Relaxed structures from a DFT study of vanadium (V, which isn't a vacancy) on C's site in C (Fd-3m)

They can include metastable forms and reference structures, such as a clean host or a free molecule. Learned potentials proposed many of the starting structures, and made any amorphous part.

A periodic cell (C255V, charge +1), relaxed in HSE06:
256
Lattice="-7.0907 7.0907 7.0907 7.0907 -7.0907 7.0907 7.0907 7.0907 -7.0907" pbc="T T T"
C 6.204 6.198 -6.197
C 7.092 5.315 -5.314
C 5.318 7.09 -5.316
C 6.207 4.431 -4.429
C 4.433 6.205 -4.431
C 7.093 3.545 -3.544
C 3.568 3.565 -3.545
C 5.324 5.323 -3.545
C 2.703 2.697 -2.657
C 6.208 2.66 -2.658
C 4.444 4.442 -2.66
C 7.978 4.432 -2.659
C 6.207 6.206 -2.661
C 4.431 7.978 -2.663
C 3.567 1.781 -1.764
C 7.093 1.773 -1.772
C 10.635 1.772 -1.773
C 5.325 3.549 -1.772
C 8.863 3.546 -1.771
C 1.788 3.56 -1.771
C 3.549 5.322 -1.776
C 7.092 5.319 -1.773
C 5.317 7.092 -1.778
C 3.541 8.863 -1.78
C 1.774 10.628 -1.771
C 6.208 0.887 -0.885
C 0.908 2.682 -0.863
C 4.444 2.664 -0.881
C 7.978 2.66 -0.885
C 2.666 4.44 -0.884
C 6.207 4.432 -0.888
C 4.429 6.206 -0.894
C 2.648 7.976 -0.899
C 0.884 9.742 -0.884
C 2.703 0.888 -0.848
C 0.007 -0.008 0.01
C 3.568 0 0.02
C 7.093 0.001 0
C 10.628 -0.004 0.008
C 1.788 1.774 0.015
C 5.325 1.773 0.004
C 8.863 1.774 0.001
C 3.55 3.547 0.002
C 7.091 3.547 0.002
C 0.003 3.553 0.008
C 1.771 5.32 0
C 5.316 5.316 -0.008
C 3.525 7.091 -0.023
C 1.768 8.859 -0.004
C -0.001 10.612 0.02
C 4.393 7.979 0.843
C 2.664 -0.886 0.892
C 6.207 -0.884 0.886
C 9.745 -0.888 0.891
C 0.892 0.886 0.893
C 4.444 0.885 0.897
C 7.978 0.886 0.887
C 11.522 0.884 0.888
C -0.884 2.659 0.888
C 2.666 2.662 0.894
C 6.207 2.657 0.887
C 9.749 2.661 0.887
C 0.887 4.436 0.891
C 4.433 4.431 0.886
C 7.971 4.435 0.89
C -0.887 6.203 0.887
C 2.653 6.205 0.881
C 6.197 6.203 0.871
C 0.884 7.974 0.886
C -0.886 9.736 0.897
C 2.651 9.752 0.879
C 0.886 11.517 0.892
C 5.272 7.091 1.707
C 3.545 -1.771 1.774
C 7.092 -1.769 1.77
C 10.636 -1.772 1.775
C 1.775 -0.002 1.777
C 5.324 0 1.778
C 8.862 0.001 1.774
C 0 1.772 1.774
C 3.549 1.769 1.777
C 7.092 1.772 1.774
C 10.635 1.774 1.772
C 1.771 3.545 1.775
C 5.316 3.537 1.771
C 8.86 3.55 1.776
C -0.001 5.319 1.774
C 3.539 5.313 1.768
C 7.078 5.328 1.783
C -1.772 7.089 1.774
C 1.769 7.089 1.77
C 0 8.856 1.778
C 3.53 8.865 1.757
C -1.769 10.632 1.777
C 1.771 10.636 1.774
C 2.655 -2.655 2.658
C 6.204 -2.652 2.653
C 9.754 -2.654 2.66
C 0.886 -0.887 2.661
C 4.433 -0.886 2.66
C 7.977 -0.885 2.659
C -0.887 0.886 2.659
C 2.659 0.883 2.661
C 6.207 0.884 2.661
C 9.749 0.886 2.658
C 0.885 2.657 2.659
C 4.429 2.651 2.661
C 7.976 2.657 2.659
C -0.887 4.432 2.658
C 2.653 4.426 2.66
C 6.197 4.416 2.658
C -2.658 6.204 2.659
C 0.884 6.204 2.659
C 4.42 6.2 2.655
C -0.885 7.974 2.661
C 2.652 7.977 2.653
C 0.886 9.748 2.66
C -2.651 9.752 2.661
C 3.537 -3.538 3.542
C 7.098 -3.535 3.538
C 1.771 -1.772 3.546
C 5.318 -1.771 3.545
C 8.866 -1.769 3.544
C 0 0 3.545
C 3.545 -0.003 3.547
C 7.09 -0.001 3.545
C 10.636 0.001 3.543
C -1.774 1.773 3.543
C 1.767 1.766 3.546
C 5.317 1.767 3.547
C 8.862 1.772 3.544
C -0.002 3.545 3.543
C 3.525 3.522 3.546
C 7.088 3.537 3.547
C -1.772 5.319 3.544
C 1.769 5.315 3.544
C 5.272 5.252 3.546
C -3.538 7.092 3.547
C 0 7.09 3.545
C 3.535 7.083 3.538
C -1.767 8.864 3.547
C 1.771 8.863 3.545
C 6.215 -4.416 4.421
C 4.431 -2.658 4.429
C 7.982 -2.652 4.432
C 2.659 -0.888 4.432
C 6.204 -0.887 4.432
C 9.75 -0.884 4.429
C 0.884 0.883 4.43
C 4.431 0.882 4.433
C 7.975 0.884 4.429
C 2.648 2.646 4.431
C 6.201 2.65 4.434
C -0.888 2.66 4.428
C 9.749 2.657 4.429
C -2.657 4.432 4.429
C 0.884 4.431 4.429
C 4.393 4.388 4.434
C 7.977 4.416 4.439
C -4.417 6.203 4.439
C -0.885 6.206 4.429
C 2.652 6.198 4.432
C -2.65 7.979 4.434
C 0.886 7.977 4.432
C 4.415 7.966 4.421
C 2.657 9.75 4.429
C 6.079 5.963 4.557
C 7.123 -5.288 5.349
C 5.318 -3.544 5.318
C 3.544 -1.773 5.32
C 7.091 -1.771 5.318
C 1.771 -0.002 5.317
C 5.317 -0.003 5.319
C 8.858 0 5.311
C -0.002 1.773 5.313
C 3.541 1.765 5.318
C 7.089 1.767 5.319
C -1.773 3.549 5.31
C 1.768 3.541 5.314
C 5.309 3.523 5.327
C -3.538 5.316 5.32
C 0 5.323 5.311
C 3.53 5.302 5.32
C -1.767 7.092 5.319
C 1.771 7.09 5.318
C 5.287 7.058 5.349
C 7.09 5.252 5.364
C -5.253 7.091 5.364
C 6.215 -6.216 6.221
C 4.433 -4.434 6.202
C 2.658 -2.658 6.207
C 6.206 -2.658 6.205
C 0.886 -0.886 6.203
C 4.43 -0.888 6.205
C 7.976 -0.886 6.203
C -0.889 0.889 6.195
C 2.658 0.883 6.203
C 6.203 0.882 6.205
C 4.427 2.646 6.209
C -2.664 2.664 6.192
C 0.884 2.661 6.197
C -4.431 4.431 6.203
C -0.886 4.442 6.191
C 2.651 4.424 6.207
C 6.202 4.387 6.243
C -6.2 6.2 6.216
C -2.651 6.206 6.207
C 0.886 6.205 6.203
C 4.408 6.182 6.228
C 2.657 7.974 6.205
C 5.318 -5.318 7.092
C 3.544 -3.545 7.092
C 1.769 -1.769 7.095
C 5.316 -1.773 7.092
C -0.002 0.002 7.083
C 3.544 -0.001 7.092
C 7.089 -0.003 7.09
C -1.781 1.781 7.069
C 1.774 1.774 7.083
C 5.317 1.765 7.095
C -3.547 3.547 7.086
C 3.543 3.54 7.093
C -0.001 3.565 7.067
C -5.314 5.313 7.097
C -1.769 5.322 7.087
C 1.771 5.319 7.091
C 5.316 5.302 7.106
C -0.889 2.697 7.933
C 4.429 -2.658 7.978
C 2.655 -0.881 7.981
C 0.887 0.893 7.962
C 4.433 0.883 7.978
C 2.66 2.657 7.976
C -2.662 4.44 7.97
C 0.886 4.437 7.972
C 4.429 4.424 7.985
C -0.001 1.818 8.798
C -1.775 3.56 8.848
C 5.316 -3.545 8.863
C 3.54 -1.769 8.867
C 1.762 0.012 8.873
C 3.553 1.774 8.862
C 1.777 3.551 8.859
C -1.012 1.012 9.509
C 4.43 -4.431 9.749
C 2.674 0.893 9.749
C -2.683 2.682 9.727
C 0.891 2.67 9.745
C 2.655 -2.656 9.756
C 0.883 -0.884 9.753
C 3.544 -3.544 10.636
C 1.762 -1.763 10.648
C -1.804 1.803 10.604
C 1.838 1.818 10.637
V -0.309 0.309 10.945
C 1.127 1.012 11.648

A periodic cell (C255V, net moment 1 μB), relaxed in HSE06:
256
Lattice="-7.0907 7.0907 7.0907 7.0907 -7.0907 7.0907 7.0907 7.0907 -7.0907" pbc="T T T"
C 6.202 6.202 -6.201
C 7.089 5.318 -5.316
C 5.318 7.09 -5.317
C 6.205 4.432 -4.43
C 4.433 6.205 -4.431
C 7.09 3.545 -3.545
C 3.562 3.564 -3.543
C 5.323 5.323 -3.544
C 3.546 7.091 -3.545
C 3.562 10.617 -3.548
C 2.691 2.695 -2.658
C 6.205 2.659 -2.66
C 9.746 2.662 -2.661
C 4.441 4.442 -2.659
C 7.976 4.432 -2.66
C 2.659 6.207 -2.659
C 6.206 6.206 -2.66
C 4.433 7.976 -2.66
C 2.662 9.743 -2.661
C 3.556 1.78 -1.768
C 10.634 1.773 -1.774
C 5.321 3.548 -1.773
C 8.862 3.543 -1.776
C 1.779 3.562 -1.766
C 3.549 5.323 -1.772
C 7.091 5.318 -1.774
C 5.318 7.092 -1.774
C 3.544 8.862 -1.775
C 1.773 10.629 -1.772
C 2.684 0.888 -0.86
C 7.976 2.649 -0.896
C 0.887 2.695 -0.854
C 4.438 2.663 -0.883
C 2.663 4.441 -0.882
C 6.206 4.429 -0.89
C 0.886 6.207 -0.885
C 4.431 6.207 -0.888
C 2.652 7.976 -0.893
C 0.884 9.743 -0.883
C 2.656 11.523 -0.888
C 0.882 13.294 -0.879
C -0.001 0 0.004
C 3.557 0.003 0.013
C 7.09 0 -0.001
C 10.623 -0.002 0.013
C 1.777 1.78 0.012
C 5.32 1.771 0.001
C 8.863 1.768 -0.004
C 3.548 3.548 0.003
C 7.093 3.526 -0.017
C 0.002 3.564 0.017
C 1.772 5.323 0.004
C 5.319 5.318 -0.002
C 8.868 5.31 -0.011
C -0.001 7.091 0.001
C 3.532 7.093 -0.013
C 1.769 8.862 -0.001
C -0.003 10.617 0.017
C 1.771 12.409 0.002
C 2.659 -0.884 0.889
C 6.204 -0.884 0.886
C 9.743 -0.886 0.893
C 0.887 0.888 0.89
C 4.438 0.886 0.893
C 7.976 0.884 0.886
C 11.522 0.884 0.889
C -0.884 2.662 0.89
C 2.662 2.663 0.893
C 6.205 2.652 0.883
C 9.754 2.65 0.882
C 0.886 4.442 0.896
C 4.433 4.432 0.889
C 7.978 4.396 0.854
C -0.886 6.205 0.888
C 2.656 6.207 0.886
C 6.208 6.203 0.879
C 0.885 7.976 0.888
C 4.405 7.979 0.861
C -0.887 9.74 0.896
C 2.652 9.753 0.883
C 0.883 11.52 0.89
C 7.105 5.272 1.734
C 5.289 7.104 1.744
C 3.541 -1.768 1.772
C 7.089 -1.768 1.772
C 10.634 -1.771 1.776
C 1.771 0.001 1.774
C 5.32 0.001 1.776
C 8.86 -0.001 1.776
C 0 1.773 1.774
C 3.546 1.771 1.776
C 7.091 1.768 1.772
C 10.639 1.768 1.772
C -1.769 3.543 1.773
C 1.771 3.548 1.777
C 5.317 3.538 1.772
C 8.87 3.528 1.766
C 0 5.323 1.778
C 3.543 5.318 1.774
C -1.772 7.09 1.773
C 1.771 7.092 1.773
C -0.001 8.859 1.778
C 3.533 8.871 1.768
C -1.773 10.633 1.777
C 1.768 10.639 1.773
C 8.123 6.04 2.513
C 6.201 -2.651 2.657
C 9.752 -2.652 2.661
C 2.649 -2.649 2.659
C 0.884 -0.884 2.66
C 4.43 -0.884 2.659
C 7.975 -0.884 2.66
C -0.885 0.885 2.66
C 2.657 0.885 2.66
C 6.205 0.884 2.66
C 9.75 0.884 2.659
C -2.65 2.649 2.659
C 0.885 2.659 2.66
C 4.428 2.652 2.661
C 7.979 2.651 2.657
C -0.886 4.432 2.66
C 2.655 4.429 2.662
C 6.203 4.414 2.659
C 9.781 4.396 2.658
C -2.656 6.202 2.658
C 0.885 6.206 2.661
C 4.424 6.203 2.663
C -0.886 7.975 2.661
C 2.655 7.979 2.658
C 0.884 9.749 2.66
C -2.656 9.752 2.662
C 3.528 -3.526 3.543
C 7.09 -3.534 3.545
C 1.767 -1.768 3.545
C 5.316 -1.768 3.545
C 8.864 -1.768 3.546
C -0.001 0 3.545
C 3.544 0 3.545
C 7.09 0 3.545
C -1.768 1.768 3.545
C 1.767 1.768 3.546
C 5.316 1.768 3.546
C 8.864 1.768 3.545
C -0.001 3.545 3.545
C 3.528 3.526 3.548
C 7.09 3.534 3.545
C -1.772 5.318 3.545
C 1.77 5.318 3.546
C 8.901 5.272 3.53
C -3.542 7.091 3.545
C -0.001 7.091 3.545
C 3.541 7.091 3.545
C -1.772 8.864 3.546
C 1.77 8.864 3.545
C 5.279 5.272 3.561
C 6.203 -4.414 4.432
C 4.428 -2.652 4.43
C 7.979 -2.651 4.434
C 2.657 -0.885 4.431
C 6.205 -0.884 4.431
C 0.884 0.885 4.431
C 4.43 0.884 4.432
C 7.975 0.884 4.431
C 2.649 2.649 4.432
C -0.886 2.659 4.43
C 6.201 2.651 4.434
C -2.656 4.429 4.429
C 0.884 4.432 4.431
C 4.399 4.396 4.433
C 7.977 4.414 4.432
C -4.425 6.203 4.428
C -0.886 6.206 4.43
C 2.655 6.202 4.433
C -2.656 7.979 4.433
C 0.885 7.975 4.43
C 4.424 7.978 4.428
C 6.057 6.04 4.578
C 5.317 -3.538 5.319
C 3.546 -1.771 5.315
C 7.091 -1.768 5.319
C 1.771 -0.001 5.317
C 5.32 -0.001 5.315
C 8.86 0.001 5.315
C -0.001 1.773 5.316
C 3.541 1.768 5.318
C 7.089 1.768 5.319
C -1.773 3.548 5.314
C 1.768 3.543 5.317
C 5.31 3.528 5.325
C -3.544 5.318 5.317
C -0.001 5.323 5.313
C 3.533 5.31 5.323
C -5.29 7.104 5.347
C -1.772 7.092 5.317
C 1.771 7.09 5.317
C 5.289 7.078 5.347
C 0 8.859 5.313
C 7.105 -5.272 5.356
C 7.075 5.272 5.356
C 6.208 -6.203 6.212
C 4.433 -4.432 6.202
C 2.662 -2.663 6.198
C 6.205 -2.652 6.208
C 0.887 -0.888 6.201
C 4.438 -0.886 6.198
C -0.888 0.888 6.201
C 2.659 0.884 6.202
C 6.204 0.884 6.205
C -2.663 2.663 6.198
C 0.883 2.662 6.201
C 4.427 2.65 6.209
C -0.887 4.442 6.195
C 2.652 4.428 6.208
C 6.203 4.396 6.236
C -2.657 6.207 6.205
C 0.885 6.205 6.203
C 4.405 6.202 6.23
C -0.886 7.976 6.203
C 2.656 7.975 6.205
C 5.319 -5.318 7.093
C 3.548 -3.548 7.088
C 5.32 -1.771 7.09
C -0.001 0 7.087
C 3.557 -0.002 7.078
C -1.778 1.78 7.079
C 1.771 1.773 7.089
C 5.317 1.768 7.095
C -3.549 3.548 7.088
C 3.542 3.542 7.094
C -0.003 3.564 7.074
C -1.774 5.323 7.087
C 1.769 5.32 7.092
C 5.313 5.311 7.102
C -0.888 2.695 7.945
C 4.438 -2.663 7.974
C 2.684 -0.888 7.951
C 0.882 0.887 7.97
C 4.433 0.884 7.977
C 2.656 2.658 7.979
C -2.664 4.441 7.973
C 0.884 4.438 7.974
C 4.428 4.428 7.984
C 1.801 -0.013 8.835
C -0.016 1.819 8.825
C 3.556 -1.78 8.859
C 3.547 1.773 8.865
C -1.78 3.562 8.856
C 1.773 3.553 8.863
C -1.034 1.051 9.603
C -2.692 2.695 9.749
C 0.886 2.677 9.749
C 2.666 0.888 9.754
V 0 0 10.636
C -1.812 1.819 10.621
C 1.811 1.819 10.651
C 1.032 1.05 11.669

A periodic cell (C255V, charge -1, net moment 2 μB), relaxed in HSE06:
256
Lattice="-7.0907 7.0907 7.0907 7.0907 -7.0907 7.0907 7.0907 7.0907 -7.0907" pbc="T T T"
C 6.201 6.202 -6.2
C 7.086 5.321 -5.317
C 5.316 7.091 -5.316
C 6.202 4.431 -4.431
C 4.432 6.205 -4.43
C 3.547 3.545 -3.544
C 7.088 3.545 -3.546
C 5.317 5.318 -3.545
C 3.55 7.096 -3.544
C 2.663 2.661 -2.657
C 4.432 4.431 -2.659
C 7.973 4.434 -2.661
C 2.669 6.215 -2.659
C 6.203 6.205 -2.66
C 4.433 7.979 -2.66
C 2.659 9.749 -2.66
C 3.547 1.774 -1.772
C 7.088 1.772 -1.772
C 5.319 3.54 -1.777
C 8.861 3.544 -1.774
C 1.786 3.553 -1.765
C 3.549 5.321 -1.773
C 7.09 5.315 -1.777
C 1.775 7.095 -1.773
C 5.318 7.091 -1.774
C 3.545 8.864 -1.774
C 10.598 1.751 -1.735
C 2.662 0.889 -0.884
C 6.202 0.887 -0.886
C 9.716 0.887 -0.852
C 0.919 2.658 -0.852
C 4.432 2.658 -0.886
C 7.973 2.657 -0.884
C 2.666 4.436 -0.882
C 6.203 4.421 -0.896
C 0.89 6.212 -0.882
C 4.434 6.202 -0.89
C 2.656 7.98 -0.89
C -0.002 0.002 0.002
C 3.545 0.005 -0.003
C 7.086 0 0.004
C 10.628 -0.007 0.014
C 1.79 1.777 0.019
C 5.317 1.773 0
C 8.845 1.769 0.019
C 3.549 3.545 0.004
C 7.09 3.541 -0.003
C 0.006 3.552 0.014
C 1.776 5.322 0.004
C 5.321 5.3 -0.018
C -0.001 7.095 0.004
C 3.546 7.093 -0.001
C 1.754 8.867 -0.018
C 2.655 -0.879 0.883
C 6.201 -0.883 0.885
C 9.745 -0.89 0.894
C 0.888 0.889 0.89
C 4.432 0.888 0.887
C 7.966 0.887 0.897
C 11.52 0.885 0.891
C -0.885 2.661 0.891
C 2.669 2.659 0.897
C 6.203 2.658 0.887
C 9.747 2.657 0.89
C 0.889 4.436 0.894
C 4.434 4.428 0.885
C 7.98 4.424 0.883
C -0.888 6.215 0.897
C 2.661 6.207 0.889
C 6.203 6.171 0.853
C 0.882 7.98 0.885
C 4.433 7.979 0.88
C -0.888 9.749 0.887
C 2.625 9.749 0.853
C 0.878 11.526 0.883
C 5.339 7.053 1.735
C 3.507 8.885 1.735
C 3.538 -1.759 1.766
C 7.088 -1.771 1.775
C 10.636 -1.776 1.778
C 1.769 0.005 1.773
C 5.316 0.002 1.773
C 8.86 0 1.778
C -0.001 1.774 1.775
C 3.55 1.774 1.778
C 7.085 1.772 1.778
C 10.635 1.772 1.775
C -1.772 3.545 1.775
C 1.775 3.545 1.778
C 5.318 3.544 1.773
C 8.866 3.541 1.773
C -0.001 5.321 1.778
C 3.546 5.316 1.775
C 7.097 5.304 1.766
C -1.772 7.096 1.778
C 1.77 7.093 1.775
C -0.002 8.864 1.773
C -1.774 10.631 1.778
C 1.758 10.643 1.766
C 6.202 -2.653 2.662
C 9.753 -2.657 2.662
C 2.625 -2.626 2.66
C 0.875 -0.876 2.66
C 4.429 -0.882 2.658
C 7.978 -0.883 2.662
C -0.889 0.888 2.66
C 2.659 0.888 2.66
C 6.202 0.887 2.661
C 9.749 0.887 2.661
C -2.658 2.657 2.66
C 0.885 2.658 2.661
C 4.433 2.658 2.661
C 7.976 2.658 2.66
C -0.888 4.431 2.661
C 2.656 4.428 2.662
C 6.206 4.428 2.658
C -2.658 6.205 2.66
C 0.882 6.202 2.662
C 4.433 6.198 2.662
C -0.888 7.979 2.661
C 2.652 7.979 2.662
C -2.659 9.748 2.661
C 0.882 9.752 2.658
C 3.507 -3.508 3.524
C 1.754 -1.754 3.542
C 5.317 -1.769 3.546
C 8.881 -1.754 3.55
C -0.006 0.005 3.545
C 3.545 0.002 3.545
C 7.09 0.002 3.547
C -1.773 1.773 3.546
C 1.772 1.773 3.546
C 5.317 1.773 3.546
C 8.863 1.773 3.546
C -3.541 3.54 3.545
C -0.006 3.54 3.547
C 3.545 3.544 3.547
C 7.09 3.544 3.545
C -1.773 5.318 3.546
C 1.754 5.3 3.55
C 5.317 5.314 3.546
C -3.544 7.091 3.545
C -0.002 7.091 3.547
C -1.773 8.863 3.546
C 1.768 8.863 3.546
C 7.128 -3.508 3.568
C 3.507 7.053 3.568
C 4.433 -2.653 4.43
C 8.01 -2.625 4.431
C 2.656 -0.883 4.43
C 6.206 -0.882 4.434
C 0.885 0.887 4.431
C 4.433 0.887 4.43
C 7.976 0.888 4.431
C -0.889 2.657 4.431
C 2.659 2.658 4.431
C 6.202 2.658 4.43
C -2.659 4.431 4.431
C 0.875 4.421 4.432
C 4.429 4.428 4.434
C 7.978 4.428 4.43
C -4.429 6.202 4.43
C -0.888 6.205 4.431
C 2.625 6.171 4.431
C 6.201 6.198 4.43
C -2.659 7.979 4.43
C 0.882 7.975 4.434
C -0.888 9.748 4.43
C 2.652 9.748 4.43
C 6.363 -4.272 4.592
C 4.271 7.818 4.592
C 3.546 -1.771 5.317
C 7.097 -1.759 5.326
C 1.775 0 5.314
C 5.318 0.002 5.318
C -0.001 1.772 5.317
C 3.55 1.772 5.313
C 7.085 1.774 5.313
C -1.774 3.545 5.317
C 1.769 3.541 5.318
C 5.316 3.544 5.318
C 8.86 3.545 5.314
C -3.546 5.321 5.314
C -0.005 5.315 5.318
C 3.538 5.304 5.326
C 7.088 5.316 5.317
C -5.317 7.093 5.317
C -1.774 7.096 5.313
C 1.758 7.084 5.326
C 7.128 -5.296 5.356
C 5.339 -3.508 5.356
C 5.296 7.053 5.356
C 6.201 -6.202 6.211
C 4.433 -4.434 6.211
C 2.661 -2.662 6.202
C 6.203 -2.626 6.238
C 0.89 -0.89 6.197
C 4.434 -0.883 6.207
C -0.885 0.885 6.201
C 2.669 0.887 6.194
C 6.203 0.888 6.204
C -2.662 2.661 6.201
C 0.888 2.657 6.201
C 4.432 2.658 6.204
C 7.966 2.659 6.194
C -4.436 4.436 6.197
C -0.889 4.434 6.201
C 2.655 4.424 6.209
C 6.201 4.428 6.207
C -2.659 6.215 6.194
C 0.878 6.201 6.209
C 4.432 6.171 6.238
C 5.317 -5.318 7.095
C 3.546 -3.547 7.093
C 1.776 -1.776 7.088
C 5.321 -1.754 7.109
C 0.006 -0.007 7.077
C 3.549 0 7.088
C -1.773 1.773 7.088
C 1.79 1.769 7.073
C 5.317 1.773 7.091
C -0.002 3.544 7.089
C 3.545 3.541 7.094
C 7.086 3.545 7.088
C -3.553 3.553 7.077
C -5.322 5.322 7.087
C -1.777 5.336 7.073
C 1.768 5.314 7.095
C 5.314 5.3 7.109
C 0.919 0.887 7.944
C -2.659 4.465 7.944
C 4.433 -2.657 7.981
C 2.666 -0.89 7.974
C 4.432 0.887 7.978
C -0.889 2.657 7.971
C 2.662 2.657 7.975
C 0.883 4.429 7.98
C 4.432 4.421 7.988
C 0.037 1.751 8.826
C -1.795 3.583 8.826
C 3.549 -1.776 8.864
C 1.786 -0.007 8.857
C 3.547 1.772 8.864
C 1.774 3.544 8.866
C -0.727 0.727 9.59
C -2.819 2.819 9.591
C 2.662 0.885 9.748
C 2.669 -2.669 9.751
C 0.919 -0.92 9.751
C 0.892 2.657 9.752
C 1.79 -1.791 10.633
C 0.037 -0.038 10.615
V -1.773 1.772 10.636
C 1.776 1.773 10.636
C 0.892 0.889 11.521
C 0.883 -0.884 13.293
